Relaxed structures: amorphous SiO2/HfO2 with an oxide layer of 75% Na and 25% Al

Each slab has the added oxide between SiO2 below and HfO2 above. Learned potentials melted, quenched and relaxed it. DFT then relaxed only its middle, for up to 12 steps.

A slab (Al2Hf24Na6O102Si24), relaxed in r2SCAN:
158
Lattice="10.5 0 0 0 10.5 0 0 0 28" pbc="T T F"
O 0.8 4.905 5.176
O 2.121 7.28 5.16
O 0.813 2.128 5.522
O 10.127 7.461 5.531
O 3.674 9.359 5.465
O 4.831 1.484 5.57
O 3.021 3.514 5.637
Si 0.868 6.426 5.744
O 6.137 9.443 5.801
Si 1.425 3.586 5.925
O 0.05 10.174 5.934
Si 4.831 10.38 6.044
Si 3.241 7.932 6.132
Si 4.372 2.923 6.326
O 5.405 4.219 6.31
O 4.287 6.705 6.317
Si 9.913 8.779 6.485
O 6.742 6.724 6.553
Si 0.687 0.964 6.672
O 8.355 8.876 6.715
Si 6.857 8.357 6.797
Si 5.452 5.758 6.923
O 2.126 0.716 7.414
O 1.055 6.288 7.363
O 1.073 3.748 7.5
O 2.691 8.242 7.65
O 4.603 10.493 7.636
O 10.264 1.556 7.895
O 4.023 2.496 7.869
O 0.096 8.623 7.947
Si 3.498 0.993 8.267
Si 1.317 7.613 8.253
O 6.269 8.581 8.283
O 5.309 5.519 8.53
Si 0.381 2.865 8.654
Na 7.508 2.303 8.856
O 9.601 3.76 9.299
O 6.456 0.525 9.485
O 8.586 9.382 9.494
Si 6.912 9.537 9.496
O 1.474 7.286 9.805
O 3.188 0.824 9.854
O 0.792 10.36 9.915
Si 5.185 5.731 10.101
O 1.108 2.919 10.152
O 4.031 6.825 10.291
Si 9.716 10.16 10.349
O 9.12 1.167 10.518
O 6.591 6.321 10.576
Si 10.319 3.863 10.804
O 4.881 4.299 10.837
Si 2.146 10.464 10.828
Si 2.688 7.442 10.891
O 6.447 8.892 10.946
O 7.011 2.677 11.075
O 2.848 9.034 11.111
O 0.366 5.234 11.389
Si 8.351 1.984 11.699
Na 2.901 2.994 11.741
Si 6.788 7.484 11.699
O 9.995 9.429 11.748
Si 5.882 3.533 11.942
Na 5.717 0.38 11.958
O 9.433 3.195 11.976
O 8.371 7.414 12.036
O 2.369 6.595 12.212
O 2.013 0.686 12.266
O 6.701 4.608 12.744
O 4.947 2.485 12.751
Si 0.973 5.955 12.773
Si 9.462 8.317 12.773
O 7.939 1.049 12.911
O 5.936 7.319 13.033
O 0.123 7.281 13.18
O 10.475 1.299 13.831
Si 1.561 1.038 13.885
O 1.068 4.981 13.988
O 2.468 2.363 14.137
O 9.045 9.114 14.092
Al 8.999 0.389 14.172
Hf 6.404 5.806 14.364
Na 9.964 3.581 14.538
Hf 4.356 2.457 14.849
O 5.331 4.166 14.954
O 1.87 10.467 15.058
O 8.179 5.545 15.205
O 5.016 0.702 15.401
Na 10.136 7.35 15.47
O 8.434 0.756 15.726
O 5.308 6.485 15.859
Na 1.87 4.844 16.188
O 3.7 3.29 16.682
O 10.093 3.881 16.837
O 3.417 8.811 16.835
O 6.89 3.637 17.002
O 6.893 8.829 16.974
Hf 5.15 9.947 16.977
Hf 5.22 4.962 17.092
O 10.371 9.432 17.129
Hf 1.853 10.187 17.072
Hf 8.426 5.066 17.173
Hf 8.376 10.236 17.357
O 9.336 6.74 17.512
O 1.323 1.513 17.682
O 1.483 6.931 17.679
O 3.646 0.602 17.921
O 6.475 0.678 17.929
O 6.774 6.094 18.089
O 3.851 5.763 18.227
Hf 10.395 2.735 18.43
O 8.878 1.337 18.49
Hf 3.241 2.475 18.472
Hf 3.25 7.567 18.468
Hf 10.474 7.915 18.527
Hf 7.016 2.447 18.573
Al 6.844 7.817 18.61
O 5.179 8.616 18.901
O 5.116 3.339 18.957
O 1.646 3.657 19.026
O 8.613 3.848 19.015
O 8.464 8.78 19.022
O 1.718 9.105 19.012
O 10.371 2.447 20.643
O 3.372 2.45 20.639
O 6.869 2.452 20.641
O 3.371 7.698 20.655
O 6.87 7.7 20.655
O 10.37 7.696 20.653
O 3.371 4.977 20.84
O 6.877 4.976 20.844
O 10.373 4.974 20.84
O 3.372 10.225 20.842
O 6.874 10.225 20.844
O 10.372 10.219 20.847
Hf 1.622 3.862 21.125
Hf 5.122 3.864 21.125
Hf 8.624 3.862 21.128
Hf 1.623 9.11 21.138
Hf 5.122 9.112 21.138
Hf 8.621 9.11 21.14
Hf 3.373 1.201 22.224
Hf 6.873 1.2 22.225
Hf 10.373 1.196 22.227
Hf 3.373 6.443 22.234
Hf 6.874 6.445 22.236
Hf 10.374 6.443 22.234
O 1.625 2.491 22.595
O 5.119 2.493 22.596
O 8.618 2.489 22.597
O 1.622 7.738 22.61
O 5.121 7.738 22.61
O 8.618 7.736 22.611
O 1.623 0.052 22.656
O 5.123 0.053 22.655
O 8.623 0.051 22.66
O 1.622 5.296 22.655
O 5.122 5.297 22.654
O 8.628 5.296 22.658

A slab (Al2Hf24Na6O102Si24), relaxed in r2SCAN:
158
Lattice="10.5 0 0 0 10.5 0 0 0 28" pbc="T T F"
O 8.537 1.519 5.183
O 7.627 9.33 5.219
O 7.318 6.586 5.285
O 9.685 7.836 5.415
O 0.241 3.421 5.526
O 8.149 4.062 5.458
O 1.026 5.926 5.689
Si 9.214 2.897 5.842
O 5.529 4.662 5.83
Si 8.112 7.9 5.849
Si 7.677 0.293 5.914
Si 7.079 5.138 6.02
O 2.837 4.144 6.077
O 6.146 0.677 6.347
Si 1.261 4.443 6.327
Si 0.442 7.311 6.268
O 1.574 8.473 6.534
Si 4.309 4.074 6.756
O 4.557 2.524 7.068
O 8.451 0.153 7.332
O 9.367 2.627 7.44
O 7.882 7.853 7.47
O 7.405 5.312 7.611
Si 5.653 1.527 7.667
O 10.353 6.924 7.719
O 3.285 7.091 7.832
O 0.984 4.418 7.947
Si 2.449 8.462 7.917
Si 8.473 1.536 8.2
O 4.376 4.827 8.19
O 7.002 2.208 8.27
O 3.362 9.729 8.265
Si 7.291 6.694 8.459
O 5.745 7.101 8.608
Si 4.351 6.326 8.766
O 5.186 0.745 8.992
Si 0.12 7.405 9.242
O 1.438 8.359 9.196
Si 0.846 4.524 9.553
O 9.059 1.256 9.686
Si 4.006 10.315 9.657
O 9.568 8.428 9.949
Na 0.846 10.413 9.907
O 10.15 3.575 10.033
O 0.447 6.039 10.016
O 7.882 6.622 9.959
O 2.259 4.156 10.274
O 3.856 6.238 10.301
O 4.716 9.029 10.403
O 2.933 0.504 10.537
Si 9.691 2.262 10.832
Si 8.372 7.858 10.953
Si 3.209 5.081 11.224
O 7.161 8.9 11.296
O 0.514 1.515 11.401
Na 6.468 1.654 11.806
Si 5.559 8.798 11.795
O 8.662 2.516 12.043
O 4.355 4.332 12.101
O 2.229 5.773 12.329
O 9.1 7.362 12.279
Na 2.863 8.046 12.321
O 5.197 7.517 12.616
O 10.384 9.835 12.656
O 5.068 10.163 12.659
Si 0.729 0.692 12.812
O 10.494 4.411 12.962
O 2.313 0.367 13.13
O 4.532 2.041 13.125
Si 3.928 0.549 13.442
Si 1.45 4.807 13.432
Al 9.555 3.029 13.541
O 2.336 3.432 13.504
Si 3.963 3.512 13.49
Al 10.04 8.316 13.463
Na 8.394 5.883 13.93
O 1.198 7.914 13.888
O 0.08 1.638 13.956
Na 5.203 6.418 14.624
O 8.641 3.787 14.748
O 4.414 4.162 14.881
O 1.573 5.545 14.862
O 9.135 7.865 14.879
O 3.937 0.405 15.033
Si 1.785 7.149 15.177
O 3.335 7.521 15.423
Na 1.528 1.052 15.601
O 7.238 5.482 16.396
O 1.038 7.437 16.586
Hf 8.713 4.159 16.693
O 5.398 2.401 16.832
Hf 9.344 7.92 16.814
O 7.966 2.208 16.902
O 0.009 2.424 16.915
O 5.393 9.335 16.911
O 8.103 9.649 16.899
O 0.066 9.719 16.875
Hf 4.347 0.648 16.976
Hf 4.111 4.003 16.992
O 9.836 5.808 17.096
O 4.751 5.974 17.089
O 2.892 2.118 17.306
Hf 3.961 7.883 17.365
Hf 9.239 0.753 17.451
O 2.911 9.801 17.529
O 2.293 4.535 17.767
O 7.751 7.531 18.181
Hf 6.519 5.877 18.261
Hf 1.255 2.694 18.395
Hf 0.966 5.989 18.352
Hf 6.764 9.355 18.424
Hf 6.671 2.399 18.468
Hf 1.258 9.262 18.459
O 7.703 4.186 18.561
O 2.482 7.498 18.655
O 5.302 0.667 18.841
O 5.154 4.071 18.802
O 0.322 0.726 18.906
O 7.895 0.666 18.931
O 5.335 7.724 18.919
O 10.389 7.772 18.883
O 0.071 4.213 18.991
O 6.446 2.435 20.546
O 6.444 5.939 20.549
O 6.443 9.446 20.545
O 1.198 2.43 20.567
O 1.197 5.935 20.57
O 1.198 9.437 20.568
O 3.914 5.939 20.746
O 3.914 9.438 20.748
O 3.917 2.437 20.75
O 9.171 2.432 20.754
O 9.171 5.935 20.757
O 9.171 9.434 20.752
Hf 5.034 0.688 21.029
Hf 10.289 0.683 21.049
Hf 5.032 4.188 21.03
Hf 5.031 7.69 21.027
Hf 10.286 4.183 21.051
Hf 10.287 7.686 21.051
Hf 2.453 2.434 22.149
Hf 7.694 2.433 22.135
Hf 2.453 5.936 22.149
Hf 7.694 5.936 22.136
Hf 2.453 9.436 22.15
Hf 7.694 9.437 22.133
O 1.158 0.687 22.526
O 6.402 0.692 22.505
O 1.156 4.185 22.526
O 6.401 4.19 22.503
O 1.157 7.687 22.526
O 6.402 7.695 22.499
O 3.602 0.685 22.566
O 8.844 0.682 22.568
O 3.6 4.187 22.564
O 8.84 4.183 22.567
O 3.601 7.686 22.565
O 8.841 7.686 22.569

A slab (Al2Hf24Na6O102Si24), relaxed in r2SCAN:
158
Lattice="10.5 0 0 0 10.5 0 0 0 28" pbc="T T F"
O 0.289 7.352 5.127
O 8.168 8.371 5.125
O 7.539 0.433 5.285
O 8.546 5.795 5.334
O 2.95 8.216 5.331
O 5.524 9.154 5.256
O 7.878 3.098 5.66
Si 9.219 7.242 5.659
Si 7.068 9.426 5.727
O 3.415 0.221 5.987
O 10.325 4.081 6.032
Si 4.06 9.236 5.986
O 9.895 1.526 6.054
Si 1.636 7.568 6.053
Si 8.265 1.59 6.162
O 1.94 2.366 6.18
Si 8.732 4.411 6.153
Si 0.412 2.685 6.596
O 2.099 6.208 6.826
Si 2.875 1.327 7.031
O 1.203 8.597 7.243
O 9.375 7.399 7.277
O 7.112 9.356 7.359
O 4.313 8.902 7.537
O 7.849 1.303 7.741
O 4.19 2.051 7.677
O 8.316 4.594 7.697
Si 10.303 8.498 8.04
O 9.588 9.929 7.99
O 1.874 0.763 8.221
O 0.317 2.795 8.225
O 5.764 4.244 8.226
O 3.12 4.274 8.251
Si 2.657 5.803 8.3
Si 8.041 10.284 8.326
Si 4.426 3.384 8.579
O 3.954 6.67 8.756
Si 7.242 4.496 8.9
Si 4.45 8.212 8.977
Si 0.745 1.499 9.076
O 1.468 5.974 9.417
O 7.357 5.952 9.575
O 0.009 8.159 9.597
O 5.922 8.348 9.571
O 7.69 10.011 9.845
O 3.436 8.998 9.984
O 4.372 3.047 10.127
O 7.578 3.42 10.106
Si 0.553 6.861 10.437
O 0.303 1.124 10.481
O 9.711 6.064 10.908
Si 6.718 9 10.929
Si 8.081 6.27 10.994
O 4.564 0.647 11.068
O 7.761 7.792 11.365
Si 3.985 9.653 11.38
Na 9.414 9.984 11.419
Si 4.607 2.209 11.483
O 1.438 7.369 11.685
Si 7.401 3.542 11.759
O 5.246 8.75 11.858
O 7.436 5.173 12.024
O 5.969 2.813 12.122
O 7.219 10.145 12.125
O 3.352 2.478 12.439
O 2.749 9.65 12.403
Na 1.217 1.022 12.571
Na 3.536 6.446 12.716
O 8.459 2.899 12.768
Si 1.533 8.556 12.909
O 0.253 9.449 13.043
Si 6.785 10.132 13.671
Si 3.013 3.135 13.917
O 3.068 4.719 13.939
O 5.258 0.134 14.009
O 2.214 7.795 14.134
O 1.593 2.438 14.245
O 7.157 8.731 14.391
O 7.541 0.896 14.486
Al 8.324 2.521 14.482
O 4.136 2.551 14.983
Na 3.536 9.363 15.049
Na 1.344 5.957 15.149
Hf 5.692 1.489 15.477
O 9.604 2.893 15.528
O 6.92 3.23 15.469
Al 0.779 2.623 15.787
Na 3.963 4.796 15.992
Hf 7.099 8.234 16.302
O 1.628 4 16.515
O 5.809 9.806 16.476
O 6.11 6.463 16.577
O 1.115 1.154 16.747
O 9.007 8.328 16.906
Hf 7.197 4.571 17.051
O 8.803 5.653 17.071
O 8.915 0.638 17.312
O 5.224 1.508 17.425
O 1.86 6.498 17.382
Hf 10.381 9.802 17.475
O 1.927 9.601 17.811
O 5.276 4.496 17.897
O 7.385 3.113 18.446
Hf 1.673 4.603 18.356
O 6.726 8.27 18.416
Hf 5.472 9.978 18.459
Hf 1.921 1.304 18.591
Hf 5.35 6.602 18.637
Hf 9.058 6.895 18.624
O 4.154 8.284 18.56
Hf 9.024 1.947 18.724
O 0.337 2.937 18.67
O 3.124 3.042 18.716
Hf 2.118 7.798 18.773
Hf 5.145 2.74 18.908
O 0.049 8.287 18.889
O 0.102 0.452 19.231
O 3.763 0.507 19.247
O 0.077 5.65 19.23
O 3.456 5.808 19.248
O 7.199 5.812 19.18
O 6.978 0.514 19.281
O 5.358 1.748 20.841
O 8.861 1.746 20.841
O 1.862 1.751 20.842
O 1.854 6.999 20.837
O 5.361 6.997 20.839
O 8.864 6.997 20.839
O 1.86 4.473 21.032
O 5.362 4.471 21.032
O 8.861 4.468 21.028
O 1.861 9.725 21.033
O 5.361 9.721 21.031
O 8.861 9.721 21.03
Hf 0.112 0.341 21.324
Hf 3.612 0.342 21.325
Hf 7.111 0.339 21.323
Hf 0.11 5.591 21.321
Hf 3.611 5.589 21.32
Hf 7.112 5.588 21.321
Hf 1.86 3.006 22.425
Hf 5.361 3.004 22.424
Hf 8.861 3.004 22.423
Hf 1.859 8.254 22.421
Hf 5.36 8.254 22.42
Hf 8.861 8.253 22.422
O 0.111 1.713 22.796
O 3.611 1.714 22.797
O 7.11 1.712 22.793
O 0.108 4.155 22.85
O 0.11 6.962 22.795
O 3.607 6.964 22.788
O 7.112 6.962 22.791
O 7.11 9.403 22.85
O 3.61 4.155 22.85
O 7.112 4.154 22.851
O 0.109 9.404 22.851
O 3.611 9.404 22.85

A slab (Al2Hf24Na6O102Si24), relaxed in r2SCAN:
158
Lattice="10.5 0 0 0 10.5 0 0 0 28" pbc="T T F"
O 8.62 4.161 5.189
O 0.747 5.16 5.347
O 5.714 4.137 5.382
O 2.702 7.331 5.475
O 5.277 7.773 5.661
O 3.892 2.138 5.809
O 7.341 6.293 5.798
Si 7.195 4.681 5.86
Si 10.064 4.243 6.009
O 3.81 9.864 5.986
O 3.202 4.806 6.098
Si 2.022 5.938 6.064
Si 4.367 3.67 6.232
Si 3.845 8.242 6.229
O 0.061 2.708 6.358
O 7.486 8.92 6.447
Si 6.628 7.547 6.515
O 9.301 0.423 6.628
Si 3.911 0.792 6.767
Si 8.727 9.537 7.279
O 7.202 4.192 7.398
O 1.394 6.51 7.447
O 9.757 8.275 7.361
Si 9.943 1.676 7.482
O 9.688 4.899 7.46
O 2.667 0.768 7.778
O 5.21 1.019 7.763
O 4.679 3.568 7.821
O 3.847 7.892 7.833
O 6.277 7.185 8.082
Si 0.535 7.675 8.167
Si 8.517 4.153 8.317
O 8.979 2.593 8.434
O 1.433 8.998 8.411
O 0.371 0.977 8.614
Si 5.148 2.332 8.75
O 8.257 10.079 8.729
Si 1.675 0.043 8.815
Si 4.896 7.31 8.94
O 6.556 2.629 9.518
O 0.018 6.961 9.523
Na 2.613 4.853 9.572
O 4.52 5.934 9.6
O 8.616 5.017 9.681
O 4.096 2.247 10.009
O 4.756 8.481 10.07
Si 8.179 10.206 10.336
O 1.983 0.253 10.366
Si 9.943 5.713 10.428
O 6.646 9.982 10.737
O 8.443 1.231 10.832
O 0.584 4.713 10.899
Si 7.21 2.321 11.021
Na 6.121 5.227 11.024
Si 5.824 8.711 11.22
O 9.025 9.071 11.151
O 6.903 7.476 11.27
Si 4.465 2.154 11.609
O 5.966 1.598 11.834
O 7.695 3.584 11.805
O 9.284 6.452 11.752
Si 8.387 7.78 11.949
Si 2.123 0.267 11.964
Na 9.896 2.762 12.06
O 4.481 3.657 12.234
O 3.362 1.248 12.337
O 2.506 9.242 12.313
O 5.142 8.971 12.668
O 0.83 0.849 12.773
Na 1.926 5.33 12.796
O 3.63 6.856 12.976
Si 3.652 8.447 13.112
O 8.057 7.944 13.5
Na 7.978 5.082 13.738
O 8.916 0.5 13.799
Si 4.9 3.965 13.829
O 5.681 5.4 13.96
Si 10.481 0.275 14.13
O 0.445 9.257 14.233
O 8.833 3.104 14.434
O 5.779 2.781 14.468
O 3.466 4.401 14.475
Hf 7.404 1.557 14.672
O 3.387 8.663 14.709
O 1.648 6.728 14.93
Hf 4.079 6.276 14.974
O 6.325 10.409 14.956
Hf 7.063 8.645 15.072
Al 1.66 8.489 15.152
O 0.449 1.124 15.503
O 5.603 7.479 15.932
Al 0.591 5.894 16.04
Hf 9.812 2.909 16.101
O 0.885 4.155 16.114
O 9.342 5.986 16.144
O 8.504 9.049 16.228
O 8.268 1.425 16.506
O 4.686 5.234 16.748
O 1.445 9.119 16.787
O 8.453 3.744 17.42
O 1.531 6.168 17.502
Hf 1.353 0.65 17.635
O 2.983 2.604 17.7
Na 4.97 0.112 17.94
Hf 5.351 6.783 17.937
O 0.271 2.339 17.963
Hf 8.62 5.777 17.983
O 6.072 2.29 18.128
Hf 4.661 3.672 18.11
O 7.268 7.483 18.114
Hf 1.504 4.087 18.166
O 3.636 7.69 18.232
Hf 8.636 9.026 18.18
Hf 7.927 1.988 18.417
O 9.987 7.546 18.438
Hf 1.649 7.954 18.427
O 6.483 5.141 18.687
O 10.26 10.331 18.656
O 2.808 10.38 18.684
O 7.183 10.475 18.691
O 3.261 4.931 18.848
O 10.231 4.93 18.826
O 1.453 3.682 20.355
O 4.952 3.688 20.352
O 8.46 3.682 20.355
O 1.457 8.932 20.363
O 4.956 8.936 20.36
O 8.465 8.931 20.363
O 4.956 6.214 20.548
O 1.452 0.96 20.558
O 4.954 0.962 20.552
O 8.457 0.958 20.557
O 1.455 6.21 20.556
O 8.457 6.211 20.552
Hf 3.206 5.1 20.836
Hf 6.705 5.101 20.835
Hf 10.206 5.097 20.84
Hf 3.203 10.348 20.845
Hf 6.704 10.349 20.844
Hf 10.206 10.346 20.849
Hf 1.453 2.437 21.943
Hf 4.953 2.438 21.937
Hf 8.454 2.435 21.941
Hf 1.456 7.683 21.947
Hf 4.958 7.684 21.942
Hf 8.459 7.682 21.946
O 3.203 3.732 22.311
O 6.702 3.731 22.307
O 10.204 3.731 22.316
O 3.205 8.98 22.319
O 6.707 8.98 22.316
O 10.209 8.978 22.325
O 3.204 1.292 22.367
O 6.702 1.291 22.365
O 10.203 1.289 22.371
O 3.209 6.537 22.364
O 6.706 6.538 22.363
O 10.205 6.536 22.368

A slab (Al2Hf24Na6O102Si24), relaxed in r2SCAN:
158
Lattice="10.5 0 0 0 10.5 0 0 0 28" pbc="T T F"
O 6.755 5.609 5.178
O 3.919 6.022 5.168
O 9.316 6.219 5.186
O 10.026 8.776 5.184
O 8.464 3.611 5.352
O 1.366 6.71 5.351
O 8.96 0.891 5.567
Si 8.218 5.173 5.752
Si 10.4 7.28 5.752
O 2.693 2.35 5.865
O 5.055 3.831 5.919
Si 5.292 5.45 5.852
O 0.951 0.298 6.032
Si 9.948 10.167 6.035
Si 2.692 6.386 6.202
Si 8.991 2.382 6.271
Si 4.161 2.634 6.537
O 0.071 2.704 6.544
O 4.995 1.237 6.559
Si 1.38 1.749 6.63
O 3.12 7.67 7.096
O 5.401 6.365 7.218
O 5.299 9.043 7.171
O 2.547 5.173 7.296
O 8.339 5.241 7.37
O 10.437 7.407 7.383
O 9.418 9.768 7.533
O 8.08 2.36 7.625
Si 5.199 0.071 7.686
Si 4.609 7.704 7.754
O 3.86 3.095 8.059
O 1.715 1.569 8.194
O 6.625 0.3 8.393
Si 9.597 8.398 8.383
Si 3.162 4.442 8.623
O 3.906 0.121 8.664
O 8.208 7.57 8.652
Si 8.342 5.941 8.811
Si 7.564 1.522 8.9
O 4.904 7.655 9.35
Si 2.676 0.908 9.366
O 4.346 5.185 9.413
O 6.91 5.675 9.553
O 9.528 5.343 9.694
O 6.913 2.741 9.776
O 2.047 4.22 9.78
O 10.4 8.375 9.78
O 8.627 0.765 9.855
Si 5.446 6.226 9.937
O 1.632 10.406 10.12
O 3.417 1.703 10.591
O 1.513 6.449 11.048
Si 0.365 7.573 11.124
Si 7.124 3.275 11.29
Si 9.434 5.298 11.321
Si 1.833 4.62 11.38
Si 8.589 0.604 11.487
O 5.388 6.308 11.563
Si 1.06 10.353 11.638
O 8.064 4.561 11.732
O 5.646 3.691 11.786
O 9.518 6.865 11.803
O 10.196 0.693 11.87
O 0.207 4.514 11.876
O 7.929 2.054 12.004
O 0.912 8.782 12.076
Si 3.021 1.861 12.191
O 1.967 3.08 12.156
O 3.239 5.12 12.18
O 7.856 9.963 12.242
Si 4.848 4.982 12.394
Na 3.108 7.565 12.527
O 2.165 0.509 12.597
Na 10.295 2.695 13.223
O 4.135 1.926 13.343
Na 7.927 8.2 13.518
Na 6.957 1.231 13.837
O 5.184 5.084 13.942
Na 7.411 5.019 14.538
O 8.509 3.064 14.649
O 3.496 7.356 14.783
O 5.556 0.242 15.18
O 7.323 7.085 15.341
Hf 3.941 1.521 15.383
Hf 3.85 5.469 15.442
O 3.11 3.57 15.477
O 2.85 10.324 15.522
Al 3.577 8.749 15.816
Hf 9.087 2.769 16.428
O 0.372 1.816 16.619
O 10.363 4.505 16.704
O 5.244 5.661 16.824
O 0.006 9.133 16.816
O 8.016 1.159 16.937
O 2.305 5.626 16.862
O 5.08 8.718 16.896
Hf 6.398 0.114 17.013
O 5.206 1.856 17.007
Hf 6.827 7.271 17.143
O 2.7 1.745 17.189
Hf 1.646 3.554 17.213
O 2.511 8.486 17.264
Hf 1.398 0.044 17.374
O 7.679 9.089 17.679
Al 1.911 6.953 17.928
O 8.265 3.754 18.048
O 8.54 6.746 18.092
Hf 9.569 8.656 18.417
Hf 9.597 5.05 18.543
O 3.186 3.736 18.579
Hf 4.153 1.875 18.698
Hf 4.563 5.205 18.734
Hf 4.124 8.748 18.766
O 3.051 10.463 18.79
O 0.45 7.019 18.897
O 5.627 0.06 18.99
O 0.602 3.71 19.046
O 3.241 6.882 19.048
O 0.279 10.312 19.048
Na 8.259 1.771 19.118
O 5.751 7.032 19.085
O 5.597 3.502 19.184
O 4.481 1.753 20.759
O 9.731 1.758 20.757
O 4.484 5.254 20.76
O 9.734 5.259 20.759
O 4.486 8.759 20.762
O 9.738 8.751 20.76
O 1.756 1.753 20.953
O 7.005 1.754 20.956
O 1.759 5.254 20.955
O 7.009 5.255 20.954
O 1.764 8.753 20.954
O 7.011 8.752 20.956
Hf 0.644 0.001 21.24
Hf 5.892 0.002 21.244
Hf 0.642 3.504 21.241
Hf 5.891 3.504 21.243
Hf 0.644 7.004 21.244
Hf 5.895 7.003 21.244
Hf 3.227 1.752 22.342
Hf 8.476 1.754 22.341
Hf 3.227 5.251 22.344
Hf 8.479 5.254 22.343
Hf 3.23 8.752 22.345
Hf 8.481 8.752 22.344
O 4.521 0.004 22.717
O 9.771 0.005 22.708
O 4.518 3.503 22.712
O 9.769 3.506 22.709
O 4.521 7.001 22.713
O 9.772 7.003 22.715
O 2.079 0.001 22.769
O 7.33 0.002 22.77
O 2.078 3.501 22.77
O 7.328 3.505 22.771
O 2.08 7.003 22.773
O 7.332 7.003 22.773

A slab (Al2Hf24Na6O102Si24), relaxed in r2SCAN:
158
Lattice="10.5 0 0 0 10.5 0 0 0 28" pbc="T T F"
O 9.346 1.275 5.148
O 10.116 6.56 5.134
O 10.09 9.16 5.064
O 9.196 4.045 5.28
O 2.081 8.043 5.374
Si 0.441 7.893 5.646
O 7.469 5.895 5.814
Si 9.2 10.285 5.84
Si 9.087 5.543 5.925
O 7.614 9.796 5.936
O 4.703 9.292 5.964
O 5.853 1.203 6.13
Si 9.341 2.633 6.069
O 4.55 5.86 6.121
Si 3.198 8.731 6.446
Si 6.062 10.117 6.476
O 5.995 3.833 6.591
Si 6.083 5.442 6.588
O 8.076 2.392 7.049
O 0.166 2.857 6.971
O 2.293 9.936 7.04
Si 6.465 2.39 7.073
O 10.027 10.475 7.245
Si 3.392 6.002 7.322
O 0.282 7.858 7.287
O 1.754 5.787 7.388
O 9.614 5.577 7.502
O 3.493 7.612 7.599
Si 1.002 10.329 7.94
O 6.267 6.156 8.03
Si 0.398 6.431 8.098
O 6.15 9.936 8.092
O 3.85 4.76 8.292
O 1.461 1.271 8.521
Si 0.568 2.601 8.513
O 6.029 2.026 8.591
O 1.482 3.769 9.086
Si 6.372 0.58 9.248
O 1.037 9.405 9.296
O 9.869 2.316 9.533
Si 2.946 4.304 9.585
O 0.278 6.473 9.646
Si 6.415 6.651 9.594
Na 3.178 0.857 9.898
O 7.852 7.377 9.938
O 7.796 0.79 9.959
O 5.307 7.8 10.018
O 5.269 0.029 10.303
O 3.604 3.063 10.347
O 2.649 5.642 10.442
Si 8.67 2.038 10.584
O 6.21 5.408 10.609
O 7.869 3.431 10.68
Si 0.737 9.039 10.871
Si 1.155 6.087 11.003
O 9.607 9.131 11.012
Si 5.385 9.055 11.055
Si 8.273 8.237 11.277
O 1.302 7.656 11.507
Si 6.835 4.273 11.608
O 6.893 9.057 11.695
O 1.642 10.168 11.659
O 0.474 4.956 11.818
O 9.252 1.654 12.019
Na 1.097 2.719 12.018
Al 4.127 2.788 12.011
O 4.142 9.089 12.085
O 5.76 3.253 12.182
O 3.616 1.142 12.29
O 8.612 7.343 12.555
Si 3.01 10.195 12.617
O 3.035 3.718 12.945
O 7.603 4.979 12.871
Na 9.876 4.137 13.449
Al 9.129 1.305 13.736
Si 8.125 6.306 13.695
O 2.629 9.922 14.135
O 9.113 10.124 14.242
O 0.119 2.103 14.266
Si 2.972 4.24 14.448
O 7.822 2.091 14.603
O 9.371 5.907 14.606
O 6.965 6.97 14.619
O 1.591 5.036 14.661
O 4.313 5.076 14.825
Na 6.811 9.443 14.968
O 2.886 2.962 15.475
O 0.912 7.96 15.495
O 4.44 8.026 15.713
Hf 10.126 9.466 15.745
Hf 5.421 6.334 15.757
Hf 1.107 2.332 15.949
Hf 0.439 6.018 15.959
Hf 2.85 9.133 15.985
Hf 6.982 2.296 16.323
O 0.904 0.323 16.389
O 6.327 0.455 16.641
O 0.05 3.886 16.72
O 6.898 4.331 16.737
O 3.592 0.194 16.969
O 8.871 9.566 17.198
O 9.385 6.242 17.334
O 1.774 5.793 17.499
O 8.501 2.18 17.675
O 5.109 6.14 17.667
O 1.935 8.784 17.776
Hf 8.831 4.508 17.943
O 1.723 2.204 18.031
O 5.396 2.495 17.996
Hf 5.209 0.546 18.335
Hf 1.909 0.16 18.521
Hf 1.687 4.155 18.576
Hf 5.484 4.444 18.563
Hf 8.712 0.402 18.664
Na 3.286 7.126 18.824
Na 10.476 7.447 19.018
O 0.028 10.242 19.246
O 6.94 10.268 19.214
O 3.551 4.504 19.257
O 10.388 4.518 19.291
O 7.29 4.652 19.288
O 3.659 10.178 19.348
O 1.808 0.905 20.909
O 5.319 0.9 20.913
O 8.819 0.904 20.911
O 5.319 6.149 20.908
O 1.803 6.152 20.906
O 8.807 6.155 20.909
O 1.808 3.629 21.1
O 5.311 3.623 21.098
O 8.809 3.628 21.102
O 1.814 8.879 21.096
O 5.316 8.876 21.101
O 8.815 8.877 21.106
Hf 0.058 4.747 21.39
Hf 3.56 4.742 21.387
Hf 7.06 4.746 21.392
Hf 0.064 9.999 21.393
Hf 3.565 9.995 21.393
Hf 7.067 9.995 21.395
Hf 1.809 2.162 22.491
Hf 5.312 2.162 22.492
Hf 8.811 2.161 22.492
Hf 1.811 7.412 22.486
Hf 5.314 7.409 22.49
Hf 8.813 7.409 22.494
O 0.065 0.871 22.867
O 3.562 0.87 22.86
O 7.068 0.871 22.864
O 0.059 3.313 22.919
O 3.561 3.311 22.918
O 7.058 3.312 22.921
O 0.058 6.121 22.862
O 3.561 6.12 22.852
O 7.062 6.12 22.865
O 0.067 8.562 22.919
O 3.562 8.559 22.918
O 7.062 8.561 22.923
